Relaxed surfaces of CdZn3Se4 (P-43m)

Miller indices refer to the conventional cell with roughly a = 5.8 Å. A slab's termination, or an adsorbate's site, needn't be the most stable one. Unless it was free, the lattice is the bulk crystal's, which may come from another functional.

A (110) slab (3 Cd, 12 Se and 9 Zn atoms), relaxed in r2SCAN+rVV10 with the first 8 atoms held:
24
Lattice="5.7557 0 0 0 8.1398 0 0 0 24.6489" pbc="T T F"
Cd 0 0 11.26
Se 4.25 2.129 11.26
Zn 0 4.07 11.26
Se 4.25 6.011 11.26
Se 1.505 4.07 13.201
Zn 2.878 2.035 13.295
Zn 2.878 6.105 13.295
Se 1.505 0 13.389
Se 4.126 1.922 7.052
Se 4.126 6.218 7.052
Cd 5.381 4.07 7.624
Zn 5.351 0 7.715
Se 1.522 0 9.132
Zn 2.925 2.038 9.158
Zn 2.925 6.102 9.158
Se 1.538 4.07 9.335
Se 4.304 1.955 15.287
Se 4.304 6.185 15.287
Zn 0.042 0 15.395
Cd 0.109 4.07 15.47
Zn 2.508 2.002 16.873
Zn 2.508 6.137 16.873
Se 1.327 0 17.461
Se 1.577 4.07 17.644

A (100) slab (3 Cd, 12 Se and 9 Zn atoms), relaxed in r2SCAN+rVV10:
24
Lattice="5.7557 0 0 0 5.7557 0 0 0 31.6472" pbc="T T F"
Zn 2.878 0 8.4
Se 4.362 1.689 8.491
Se 1.394 4.067 8.491
Cd 0 0 10.002
Zn 2.878 2.878 10.087
Se 1.499 1.48 11.571
Se 4.257 4.276 11.571
Zn 0 2.878 12.931
Zn 2.878 0 12.959
Se 4.254 1.513 14.318
Se 1.502 4.243 14.318
Cd 0 0 15.824
Zn 2.878 2.878 15.824
Se 1.513 1.502 17.329
Se 4.243 4.254 17.329
Zn 2.878 0 18.716
Zn 0 2.878 18.688
Se 4.276 1.499 20.076
Se 1.48 4.257 20.076
Cd 0 0 21.645
Zn 2.878 2.878 21.56
Se 1.689 1.394 23.156
Zn 0 2.878 23.248
Se 4.067 4.362 23.156

A (210) slab (4 Cd, 16 Se and 12 Zn atoms), relaxed in r2SCAN+rVV10 with the first 14 atoms held:
32
Lattice="5.7557 0 0 0 12.8702 0 0 0 25.9632" pbc="T T F"
Zn 2.878 5.148 11.051
Zn 0 11.583 11.051
Se 4.25 0.554 11.665
Se 1.505 7.049 11.784
Cd 0 2.574 12.338
Zn 2.878 9.009 12.338
Se 1.505 10.969 12.892
Se 4.25 4.594 13.011
Zn 2.878 0 13.625
Zn 0 6.435 13.625
Se 4.25 8.276 14.239
Se 1.505 1.901 14.358
Zn 2.878 3.861 14.912
Cd 0 10.296 14.912
Se 3.929 2.143 7.75
Cd 5.638 0.458 8.194
Zn 5.21 3.766 9.014
Se 4.023 5.784 8.983
Se 1.625 11.954 9.185
Zn 2.772 1.172 9.763
Cd 5.342 7.634 10.172
Se 1.444 3.234 10.264
Se 4.153 9.851 10.404
Se 1.303 5.664 15.573
Se 4.234 12.338 15.579
Zn 2.425 7.732 15.706
Zn 5.693 1.395 16.206
Se 4.41 3.382 16.827
Zn 2.38 11.581 16.922
Se 1.407 9.457 17.017
Zn 2.822 1.924 17.507
Se 1.213 0.452 18.141

A (310) slab (6 Cd, 24 Se and 18 Zn atoms), relaxed in r2SCAN+rVV10 with the first 24 atoms held:
48
Lattice="5.7557 0 0 0 18.2012 0 0 0 28.0309" pbc="T T F"
Zn 2.878 4.55 11.74
Zn 2.878 13.651 11.74
Se 4.25 18.117 11.698
Se 4.25 9.185 11.782
Se 1.505 15.513 12.566
Cd 0 1.82 12.65
Se 1.505 6.328 12.735
Zn 0 10.921 12.65
Se 4.25 12.657 13.518
Se 4.25 3.724 13.602
Zn 2.878 8.191 13.56
Zn 2.878 17.291 13.56
Se 1.505 10.053 14.386
Zn 0 5.46 14.47
Cd 0 14.561 14.47
Se 1.505 0.868 14.555
Se 4.25 7.196 15.338
Zn 2.878 2.73 15.381
Zn 2.878 11.831 15.381
Se 4.25 16.465 15.423
Se 1.505 4.592 16.206
Zn 0 0 16.291
Cd 0 9.101 16.291
Se 1.505 13.609 16.375
Se 3.899 1.997 8.029
Cd 5.614 0.285 8.245
Se 1.596 16.989 9.043
Zn 5.191 3.425 9.509
Se 4 5.424 9.74
Se 4.055 14.763 9.834
Zn 2.754 0.779 9.917
Cd 5.751 13.033 10.058
Se 1.433 2.755 10.675
Zn 5.712 16.315 10.819
Se 1.723 11.582 10.938
Cd 5.388 7.034 11.153
Zn 2.485 6.616 16.803
Se 4.492 1.973 17.135
Zn 2.842 15.525 17.209
Se 4.236 11.046 17.253
Zn 2.881 0.512 17.725
Zn 5.684 12.871 18.123
Se 1.276 17.176 18.169
Se 1.39 8.054 18.326
Zn 2.372 10.166 18.498
Se 4.408 14.772 19.013
Zn 2.811 13.248 19.492
Se 1.202 11.719 19.947

A (110) slab (5 Cd, 20 Se and 15 Zn atoms), relaxed in r2SCAN+rVV10 with the first 16 atoms held:
40
Lattice="5.7557 0 0 0 8.1398 0 0 0 32.7887" pbc="T T F"
Se 1.505 4.07 13.201
Zn 2.878 2.035 13.295
Zn 2.878 6.105 13.295
Se 1.505 0 13.389
Zn 0 0 15.33
Se 4.25 1.941 15.33
Cd 0 4.07 15.33
Se 4.25 6.199 15.33
Se 1.505 0 17.271
Zn 2.878 2.035 17.365
Zn 2.878 6.105 17.365
Se 1.505 4.07 17.459
Cd 0 0 19.4
Se 4.25 2.129 19.4
Zn 0 4.07 19.4
Se 4.25 6.011 19.4
Se 4.098 1.922 7.044
Se 4.098 6.218 7.044
Cd 5.349 4.07 7.626
Zn 5.318 0 7.713
Se 1.488 0 9.133
Zn 2.887 2.037 9.142
Zn 2.887 6.103 9.142
Se 1.507 4.07 9.336
Se 4.225 2.128 11.241
Se 4.225 6.012 11.241
Cd 5.744 0 11.283
Zn 5.741 4.07 11.282
Zn 2.857 2.057 21.399
Se 1.448 4.07 21.396
Zn 2.857 6.083 21.399
Se 1.501 0 21.544
Se 4.273 1.952 23.414
Se 4.273 6.188 23.414
Zn 0.014 0 23.532
Cd 0.051 4.07 23.678
Zn 2.481 1.997 25.005
Zn 2.481 6.143 25.005
Se 1.297 0 25.601
Se 1.576 4.07 25.804

A (310) slab (9 Cd, 36 Se and 27 Zn atoms), relaxed in r2SCAN+rVV10 with the first 24 atoms held:
72
Lattice="5.7557 0 0 0 18.2012 0 0 0 33.4913" pbc="T T F"
Se 1.505 10.053 14.386
Zn 0 5.46 14.47
Cd 0 14.561 14.47
Se 1.505 0.868 14.555
Se 4.25 7.196 15.338
Zn 2.878 2.73 15.381
Zn 2.878 11.831 15.381
Se 4.25 16.465 15.423
Se 1.505 4.592 16.206
Zn 0 0 16.291
Cd 0 9.101 16.291
Se 1.505 13.609 16.375
Se 4.25 1.736 17.159
Zn 2.878 6.37 17.201
Se 4.25 11.005 17.243
Zn 2.878 15.471 17.201
Se 1.505 17.333 18.027
Cd 0 3.64 18.111
Zn 0 12.741 18.111
Se 1.505 8.148 18.195
Zn 2.878 0.91 19.021
Zn 2.878 10.011 19.021
Se 4.25 14.477 18.979
Se 4.25 5.545 19.063
Se 3.85 2.048 8.046
Cd 5.548 0.315 8.264
Se 1.547 17.029 9.045
Zn 5.156 3.459 9.524
Se 4.014 5.49 9.746
Se 4.022 14.78 9.841
Zn 2.69 0.824 9.919
Cd 5.724 13.056 10.065
Se 1.376 2.783 10.718
Zn 5.674 16.333 10.831
Se 1.718 11.578 10.86
Cd 5.382 7.09 11.215
Zn 2.823 4.613 11.679
Se 4.204 9.289 11.658
Zn 2.864 13.6 11.734
Se 4.195 18.146 11.681
Zn 0.063 10.841 12.586
Se 1.478 15.502 12.556
Cd 5.707 1.818 12.714
Se 1.536 6.374 12.764
Zn 2.996 8.314 13.514
Se 4.287 12.637 13.508
Se 4.199 3.753 13.57
Zn 2.858 17.268 13.559
Se 1.439 11.812 19.893
Cd 5.748 16.397 19.939
Se 1.556 2.717 20.026
Zn 0.106 7.144 19.977
Se 4.303 8.976 20.738
Zn 2.847 13.597 20.757
Se 4.241 0.11 20.875
Zn 2.917 4.663 20.915
Zn 0.004 1.877 21.748
Se 1.524 15.388 21.82
Se 1.341 6.266 21.866
Cd 0.034 10.767 21.905
Zn 2.522 8.287 22.175
Se 4.244 12.801 22.633
Zn 2.842 17.33 22.647
Se 4.483 3.797 22.657
Zn 2.859 2.308 23.154
Zn 5.671 14.626 23.53
Se 1.263 0.766 23.609
Se 1.535 9.75 23.803
Zn 2.42 11.919 23.924
Se 4.404 16.525 24.438
Zn 2.794 15.005 24.892
Se 1.201 13.454 25.345
